Relaxed structures from a DFT study of Be on Si's site in Si (Fd-3m)

They can include metastable forms, forms that only their symmetry keeps from distorting, and reference structures, such as a clean host or a free molecule. Many lattices were held, and may come from another functional. Learned potentials proposed many of the starting structures, and made any amorphous part.

A supercell with the defect (1 Be and 215 Si atoms, charge -2), relaxed in r2SCAN:
216
Lattice="16.3327 0 0 0 0 16.3327 0 -16.3327 0" pbc="T T T"
Si 3.371 -12.962 0.648
Si 14.322 -2.011 0.643
Be 0.675 -15.658 0.686
Si 6.109 -15.653 0.682
Si 11.585 -15.652 0.68
Si 14.318 -12.958 0.715
Si 8.846 -12.934 0.681
Si 0.68 -10.224 0.681
Si 6.12 -10.212 0.677
Si 11.571 -10.211 0.684
Si 3.399 -7.487 0.681
Si 8.846 -7.486 0.68
Si 14.294 -7.486 0.681
Si 6.122 -4.762 0.684
Si 11.572 -4.761 0.676
Si 0.681 -4.748 0.68
Si 3.375 -2.014 0.715
Si 8.847 -2.038 0.681
Si 15.739 -14.371 1.955
Si 4.739 -14.294 2.04
Si 10.215 -14.293 2.038
Si 2.039 -11.594 2.04
Si 7.482 -11.572 2.042
Si 12.939 -11.577 2.031
Si 4.761 -8.851 2.041
Si 15.655 -8.852 2.039
Si 10.209 -8.847 2.04
Si 2.04 -6.118 2.038
Si 7.486 -6.124 2.04
Si 12.935 -6.119 2.041
Si 4.756 -3.394 2.031
Si 10.213 -3.398 2.041
Si 15.657 -3.374 2.037
Si 7.481 -0.677 2.039
Si 12.959 -0.676 2.037
Si 1.961 -0.594 1.955
Si 3.375 -15.687 3.375
Si 8.847 -15.652 3.4
Si 14.322 -15.615 3.372
Si 0.646 -12.958 3.376
Si 6.114 -12.939 3.395
Si 11.576 -12.931 3.402
Si 3.394 -10.218 3.395
Si 8.846 -10.211 3.401
Si 14.292 -10.215 3.402
Si 0.681 -7.486 3.4
Si 6.122 -7.487 3.401
Si 11.572 -7.485 3.4
Si 3.402 -4.757 3.402
Si 8.848 -4.761 3.4
Si 14.301 -4.751 3.392
Si 0.718 -2.011 3.372
Si 6.119 -2.041 3.402
Si 11.581 -2.031 3.392
Si 2.04 -14.293 4.738
Si 15.657 -0.676 4.735
Si 7.483 -14.291 4.76
Si 12.94 -14.301 4.754
Si 4.76 -11.572 4.76
Si 10.21 -11.572 4.76
Si 15.663 -11.577 4.755
Si 2.042 -8.85 4.76
Si 7.485 -8.848 4.762
Si 12.934 -8.848 4.76
Si 4.761 -6.122 4.76
Si 10.21 -6.123 4.761
Si 15.653 -6.119 4.759
Si 2.032 -3.393 4.754
Si 7.485 -3.399 4.76
Si 12.936 -3.397 4.758
Si 4.756 -0.67 4.755
Si 10.213 -0.68 4.759
Si 0.681 -15.652 6.109
Si 6.122 -15.656 6.123
Si 11.572 -15.648 6.122
Si 3.394 -12.939 6.116
Si 8.846 -12.932 6.123
Si 14.292 -12.931 6.118
Si 0.677 -10.21 6.123
Si 6.121 -10.211 6.122
Si 11.571 -10.209 6.123
Si 3.401 -7.487 6.123
Si 8.847 -7.486 6.123
Si 14.293 -7.484 6.122
Si 0.685 -4.76 6.121
Si 6.123 -4.762 6.123
Si 11.573 -4.76 6.121
Si 3.402 -2.041 6.118
Si 8.848 -2.039 6.122
Si 14.301 -2.031 6.113
Si 4.761 -14.291 7.483
Si 10.209 -14.293 7.485
Si 15.655 -14.293 7.479
Si 2.041 -11.572 7.482
Si 7.484 -11.571 7.485
Si 12.933 -11.572 7.483
Si 4.762 -8.848 7.485
Si 10.209 -8.848 7.485
Si 15.654 -8.846 7.485
Si 2.04 -6.124 7.485
Si 7.485 -6.124 7.485
Si 12.932 -6.123 7.484
Si 4.761 -3.399 7.483
Si 10.21 -3.401 7.484
Si 15.653 -3.398 7.48
Si 2.039 -0.677 7.479
Si 7.486 -0.679 7.485
Si 12.935 -0.68 7.48
Si 3.399 -15.653 8.848
Si 8.846 -15.652 8.848
Si 14.294 -15.652 8.847
Si 0.68 -12.934 8.848
Si 6.122 -12.932 8.848
Si 11.571 -12.932 8.848
Si 3.4 -10.211 8.848
Si 8.846 -10.21 8.847
Si 14.293 -10.21 8.848
Si 0.681 -7.486 8.847
Si 6.123 -7.486 8.848
Si 11.57 -7.486 8.847
Si 3.401 -4.762 8.848
Si 8.847 -4.762 8.847
Si 14.293 -4.761 8.845
Si 0.681 -2.039 8.847
Si 6.122 -2.04 8.848
Si 11.572 -2.039 8.845
Si 2.038 -14.294 10.215
Si 7.485 -14.294 10.209
Si 12.934 -14.291 10.211
Si 4.759 -11.573 10.212
Si 10.209 -11.571 10.209
Si 15.652 -11.572 10.212
Si 2.039 -8.848 10.209
Si 7.484 -8.848 10.209
Si 12.932 -8.848 10.209
Si 4.762 -6.124 10.209
Si 10.209 -6.124 10.209
Si 15.654 -6.124 10.208
Si 2.042 -3.399 10.211
Si 7.485 -3.401 10.209
Si 12.934 -3.399 10.209
Si 4.761 -0.681 10.212
Si 10.209 -0.679 10.208
Si 15.655 -0.678 10.213
Si 0.68 -15.653 11.585
Si 11.571 -15.656 11.572
Si 6.12 -15.649 11.573
Si 3.4 -12.933 11.578
Si 8.846 -12.932 11.572
Si 14.299 -12.939 11.579
Si 0.684 -10.212 11.573
Si 6.122 -10.211 11.572
Si 11.571 -10.211 11.572
Si 3.4 -7.487 11.572
Si 8.846 -7.486 11.571
Si 14.293 -7.487 11.571
Si 0.677 -4.762 11.572
Si 6.122 -4.761 11.572
Si 11.571 -4.762 11.57
Si 3.394 -2.034 11.579
Si 8.846 -2.04 11.572
Si 14.292 -2.041 11.575
Si 4.753 -14.304 12.941
Si 10.211 -14.291 12.933
Si 2.029 -11.58 12.941
Si 7.482 -11.573 12.934
Si 12.934 -11.573 12.933
Si 4.76 -8.851 12.934
Si 15.652 -8.851 12.933
Si 10.209 -8.848 12.932
Si 2.041 -6.122 12.933
Si 7.485 -6.124 12.932
Si 12.933 -6.122 12.933
Si 4.76 -3.399 12.934
Si 10.211 -3.399 12.933
Si 15.663 -3.394 12.938
Si 7.482 -0.681 12.933
Si 12.939 -0.67 12.937
Si 15.654 -14.294 12.955
Si 2.039 -0.679 12.955
Si 8.846 -15.653 14.295
Si 14.318 -15.687 14.319
Si 3.371 -15.62 14.323
Si 0.713 -12.962 14.323
Si 6.116 -12.933 14.294
Si 11.578 -12.939 14.3
Si 3.4 -10.217 14.294
Si 8.846 -10.211 14.294
Si 14.299 -10.218 14.3
Si 0.68 -7.487 14.295
Si 6.122 -7.487 14.293
Si 11.571 -7.487 14.293
Si 3.394 -4.755 14.3
Si 8.846 -4.762 14.293
Si 14.292 -4.757 14.292
Si 0.646 -2.014 14.319
Si 6.114 -2.034 14.3
Si 11.576 -2.041 14.292
Si 1.952 -14.381 15.741
Si 7.479 -14.294 15.655
Si 12.956 -14.293 15.654
Si 4.753 -11.58 15.665
Si 10.211 -11.572 15.652
Si 15.654 -11.594 15.655
Si 2.038 -8.854 15.655
Si 7.484 -8.848 15.655
Si 12.934 -8.85 15.652
Si 4.761 -6.122 15.652
Si 10.209 -6.124 15.654
Si 15.656 -6.118 15.654
Si 2.04 -3.377 15.654
Si 7.483 -3.399 15.652
Si 12.94 -3.393 15.662
Si 4.739 -0.679 15.655
Si 10.215 -0.677 15.654
Si 15.739 -0.594 15.732
